Relaxed surfaces of CoAs (Pnma)

Miller indices refer to the conventional cell with roughly a = 5.2 Å, b = 3.4 Å, c = 5.8 Å. A slab's termination, or an adsorbate's site, needn't be the most stable one. Unless it was free, the lattice is the bulk crystal's, which may come from another functional.

A (011) slab (16 As and 16 Co atoms), relaxed in PBEsol:
32
Lattice="5.2434 0 0 0 6.67 0 0 0 24.8239" pbc="T T F"
As 3.634 0.766 7.024
As 4.231 4.101 7.024
Co 5.207 2.14 8.037
Co 2.658 5.475 8.037
Co 2.697 2.734 8.2
Co 5.168 6.069 8.2
As 1.621 0.772 8.875
As 1.001 4.107 8.875
As 4.148 2.43 9.989
As 3.717 5.765 9.989
Co 0.021 0.54 10.818
Co 2.601 3.875 10.818
Co 2.625 1.023 11.089
Co 5.24 4.358 11.089
As 1.046 2.437 11.926
As 1.576 5.772 11.926
As 4.198 0.72 12.898
As 3.667 4.055 12.898
Co 2.619 2.134 13.734
Co 0.003 5.469 13.734
Co 5.223 2.617 14.006
Co 2.642 5.952 14.006
As 1.095 0.727 14.835
As 1.526 4.062 14.835
As 3.622 2.385 15.949
As 4.243 5.72 15.949
Co 2.546 0.423 16.624
Co 0.076 3.758 16.624
Co 0.036 1.018 16.787
Co 2.586 4.353 16.787
As 1.609 2.391 17.8
As 1.012 5.726 17.8

A (101) slab (12 As and 12 Co atoms), relaxed in PBEsol:
24
Lattice="3.4228 0 0 0 7.7631 0 0 0 24.7745" pbc="T T F"
As 0.856 7.1 7.074
As 0.856 2.531 7.539
Co 2.567 0.887 7.832
Co 0.856 4.824 7.906
Co 2.567 3.057 9.303
As 2.567 5.359 9.267
Co 0.856 7.004 9.387
As 2.567 0.755 10.045
As 0.856 2.888 10.87
Co 2.567 4.384 11.625
As 0.856 6 11.552
Co 0.856 0.534 11.656
Co 0.856 2.699 13.149
Co 2.567 6.549 13.119
As 2.567 1.083 13.222
As 2.567 4.195 13.904
As 0.856 6.328 14.729
Co 2.567 0.079 15.388
As 0.856 1.724 15.508
Co 0.856 4.026 15.472
Co 2.567 2.259 16.869
Co 0.856 6.196 16.943
As 2.567 4.551 17.235
As 2.567 7.746 17.7

A (211) slab (24 As and 24 Co atoms), relaxed in PBEsol:
48
Lattice="6.67 0 0 3.1571 7.8749 0 0 0 24.8369" pbc="T T F"
As 5.912 0.359 7.069
As 5.672 7.858 7.277
As 5.774 4.934 7.503
Co 3.723 6.366 7.584
Co 2.174 2.291 7.716
As 2.319 4.566 7.684
Co 7.638 6.515 7.754
Co 6.049 2.575 7.863
As 4.091 2.379 8.88
Co 7.21 4.42 9.384
Co 5.646 0.476 9.452
As 0.836 2.038 9.461
Co 4.425 4.607 9.524
As 4.073 7.034 9.647
Co 2.793 0.636 9.656
As 7.356 6.67 9.999
As 2.452 4.609 10.815
Co 3.878 2.734 11.331
As 5.78 4.278 11.301
Co 5.457 6.645 11.417
Co 9.285 6.876 11.547
As 5.793 1.396 11.565
Co 7.692 2.965 11.614
As 2.454 1.065 11.95
As 7.373 6.81 12.887
Co 2.135 4.91 13.222
Co 0.542 0.999 13.29
As 4.034 6.479 13.272
Co 4.371 1.23 13.42
As 4.047 3.597 13.536
Co 5.949 5.141 13.506
As 7.375 3.266 14.022
As 2.471 1.205 14.838
As 5.754 0.841 15.19
Co 7.034 7.239 15.181
Co 5.403 3.268 15.313
As 8.991 5.837 15.376
Co 4.181 7.399 15.385
Co 2.617 3.455 15.453
As 5.736 5.496 15.957
Co 3.778 5.3 16.974
Co 2.189 1.36 17.082
Co 7.653 5.584 17.121
As 7.508 3.308 17.153
Co 6.104 1.509 17.253
As 4.054 2.941 17.334
As 4.155 0.017 17.56
As 3.916 7.516 17.768

A (210) slab (20 As and 20 Co atoms), relaxed in PBEsol:
40
Lattice="5.7248 0 0 0 8.623 0 0 0 23.8179" pbc="T T F"
As 3.556 0.508 7.058
As 5.032 4.819 7.058
Co 4.638 2.56 7.475
Co 3.95 6.872 7.475
As 0.664 1.524 8.346
As 2.198 5.836 8.346
Co 0.974 3.861 8.389
Co 1.888 8.172 8.389
As 3.222 3.272 9.004
As 5.365 7.584 9.004
Co 4.064 0.89 9.38
Co 4.523 5.201 9.38
Co 1.715 2.272 10.427
Co 1.148 6.584 10.427
As 0.484 4.282 10.581
As 2.378 8.593 10.581
As 5.263 1.646 11.144
As 3.325 5.958 11.144
Co 3.995 3.627 11.363
Co 4.592 7.938 11.363
Co 1.133 0.685 12.455
Co 1.73 4.996 12.455
As 2.4 2.665 12.674
As 0.462 6.977 12.674
As 3.347 0.029 13.237
As 5.24 4.341 13.237
Co 4.577 2.039 13.391
Co 4.01 6.351 13.391
Co 1.201 3.422 14.438
Co 1.661 7.733 14.438
As 0.359 1.039 14.814
As 2.503 5.351 14.814
Co 3.837 0.451 15.429
Co 4.751 4.762 15.429
As 3.527 2.787 15.471
As 5.06 7.099 15.471
Co 1.775 1.751 16.343
Co 1.087 6.063 16.343
As 0.693 3.804 16.76
As 2.169 8.115 16.76

A (001) slab (24 As and 24 Co atoms), relaxed in PBEsol:
48
Lattice="5.2434 0 0 0 6.8456 0 0 0 30.1778" pbc="T T F"
As 1.065 2.561 6.822
As 1.547 5.984 6.895
Co 2.634 1.102 7.815
Co 2.634 4.02 7.816
Co 0.145 0.576 8.094
Co 0.145 4.546 8.093
As 4.225 2.561 8.506
As 3.678 5.984 8.686
As 1.601 0.889 9.834
As 1.599 4.23 9.835
Co 0.043 5.983 10.464
Co 0.017 2.558 10.551
Co 2.642 5.983 11.037
Co 2.598 2.559 11.131
As 4.175 0.845 11.663
As 4.177 4.275 11.659
As 1.037 2.558 12.741
As 1.032 5.984 12.673
Co 2.611 0.835 13.34
Co 2.609 4.285 13.327
Co 5.231 0.838 13.942
Co 5.227 4.281 13.936
As 3.659 2.565 14.546
As 3.657 5.978 14.56
As 1.574 0.843 15.58
As 1.576 4.276 15.566
Co 0.002 2.57 16.185
Co 0.006 5.972 16.19
Co 2.621 2.573 16.786
Co 2.624 5.968 16.799
As 4.196 0.85 17.386
As 4.201 4.27 17.454
As 1.058 2.563 18.464
As 1.056 5.979 18.467
Co 2.635 0.849 18.995
Co 2.591 4.271 19.089
Co 5.216 0.85 19.575
Co 5.19 4.27 19.663
As 3.632 2.519 20.292
As 3.634 6.023 20.292
As 1.555 4.27 21.441
As 1.008 0.847 21.62
Co 5.088 2.833 22.033
Co 5.088 5.707 22.033
Co 2.599 2.306 22.312
Co 2.599 6.234 22.311
As 3.686 4.27 23.231
As 4.168 0.847 23.305

A (212) slab (28 As and 28 Co atoms), relaxed in PBEsol:
56
Lattice="7.7631 0 0 3.5415 7.8621 0 0 0 26.2919" pbc="T T F"
As 0.839 1.594 7.342
Co 6.872 0.163 7.455
As 5.042 1.278 7.707
Co 2.896 1.003 8.074
As 5.948 6.644 8.302
Co 8.216 6.863 8.492
Co 6.877 2.499 8.695
As 8.401 4.434 8.781
As 10.531 6.337 8.894
Co 0.784 0.276 9.298
As 5.258 4.131 9.315
Co 2.962 4.127 9.615
Co 4.663 1.834 10.064
As 2.374 1.871 10.07
Co 6.903 5.567 10.39
As 8.421 7.428 10.626
As 7.016 1.472 10.67
Co 8.525 3.373 10.888
As 5.305 7.092 11.134
Co 10.75 7.045 11.248
As 2.427 4.812 11.734
Co 4.732 4.82 11.7
Co 3.368 0.714 12.083
As 4.909 2.56 12.234
As 7.051 4.479 12.356
Co 8.592 6.326 12.611
As 1.749 2.229 12.843
Co 7.24 2.202 12.914
Co 4.745 7.818 13.378
As 10.235 7.79 13.449
Co 3.393 3.694 13.681
As 4.934 5.54 13.936
As 7.076 7.459 14.058
Co 5.076 1.443 14.209
Co 7.253 5.2 14.592
As 9.557 5.208 14.558
Co 8.998 2.974 15.044
As 6.68 2.927 15.158
Co 3.46 6.647 15.404
As 1.427 0.685 15.622
As 3.564 2.591 15.666
Co 5.082 4.452 15.902
Co 3.78 0.323 16.228
As 6.069 0.287 16.222
Co 9.023 5.892 16.677
Co 7.659 1.881 16.994
As 6.727 5.888 16.977
As 9.217 3.683 17.398
As 3.583 5.585 17.511
Co 5.108 7.521 17.597
Co 3.769 3.156 17.8
As 6.037 3.376 17.99
Co 5.548 1.155 18.218
As 3.402 0.879 18.585
Co 1.572 1.994 18.837
As 7.605 0.563 18.95

A (111) slab (16 As and 16 Co atoms), relaxed in PBEsol:
32
Lattice="6.2617 0 0 1.871 6.4022 0 0 0 24.0027" pbc="T T F"
Co 2.103 5.523 7.525
As 6.177 5.981 7.704
As 5.786 2.607 7.948
As 2.25 3.454 8.088
Co 4.426 4.418 8.234
Co 3.624 1.737 8.418
As 1.779 0.328 8.487
Co 5.789 0.683 9.37
Co 6.777 4.416 9.501
As 4.517 4.733 10.413
As 3.982 1.389 10.639
Co 2.673 3.271 10.571
As 6.659 2.425 10.742
Co 1.756 0.559 10.89
As 1.807 5.482 11.067
Co 5.828 5.819 11.889
Co 4.824 3.136 12.113
As 2.584 3.473 12.936
Co 0.764 1.994 13.113
As 2.123 0.127 13.261
As 4.799 1.164 13.364
Co 1.718 5.684 13.432
As 6.135 4.222 13.59
Co 3.875 4.539 14.502
Co 2.993 1.87 14.632
As 0.741 2.225 15.516
Co 5.157 0.816 15.584
Co 6.227 4.537 15.768
As 2.141 5.501 15.914
As 4.867 6.348 16.054
As 4.475 2.974 16.299
Co 2.288 3.432 16.477

A (311) slab (28 As and 28 Co atoms), relaxed in PBEsol:
56
Lattice="6.67 0 0 1.4006 10.2551 0 0 0 25.2688" pbc="T T F"
As 2.063 8.732 7.121
As 2.499 4.278 7.412
Co 2.528 6.589 7.731
Co 3.765 2.485 8.215
As 5.815 1.29 8.417
Co 1.13 2.691 8.388
As 2.376 0.818 8.758
As 7.246 6.869 8.756
Co 3.505 8.759 8.923
Co 7.486 9.222 9.092
As 4.119 6.526 9.236
Co 2.085 4.977 9.658
Co 5.974 5.289 9.841
As 4.116 3.781 9.97
As 5.491 9.253 10.14
Co 0.518 1.094 10.357
Co 4.386 1.305 10.434
As 0.664 3.441 10.461
As 2.243 9.036 10.809
Co 7.042 7.542 11.112
Co 4.169 7.776 11.312
As 2.306 6.27 11.526
As 2.447 1.552 11.693
Co 5.444 3.659 11.844
Co 2.634 3.892 11.928
As 5.608 6.009 12.006
As 5.773 1.292 12.221
Co 5.272 10.025 12.504
Co 1.042 0.074 12.765
As 7.212 8.807 13.048
As 0.706 4.09 13.263
Co 3.68 6.207 13.341
Co 7.54 6.44 13.425
As 3.867 8.547 13.576
As 4.008 3.829 13.743
Co 2.145 2.323 13.957
Co 5.942 2.557 14.157
As 4.071 1.063 14.459
As 5.65 6.658 14.808
Co 1.929 8.793 14.835
Co 5.797 9.005 14.912
As 0.823 0.846 15.129
As 2.198 6.318 15.299
Co 7.011 4.81 15.428
Co 4.229 5.121 15.611
As 2.195 3.573 16.033
Co 5.498 0.877 16.177
Co 2.809 1.34 16.346
As 5.738 3.23 16.513
As 3.938 9.281 16.51
Co 5.184 7.408 16.88
As 7.169 8.808 16.852
Co 2.549 7.614 17.054
Co 3.786 3.51 17.538
As 3.816 5.821 17.857
As 4.251 1.367 18.147
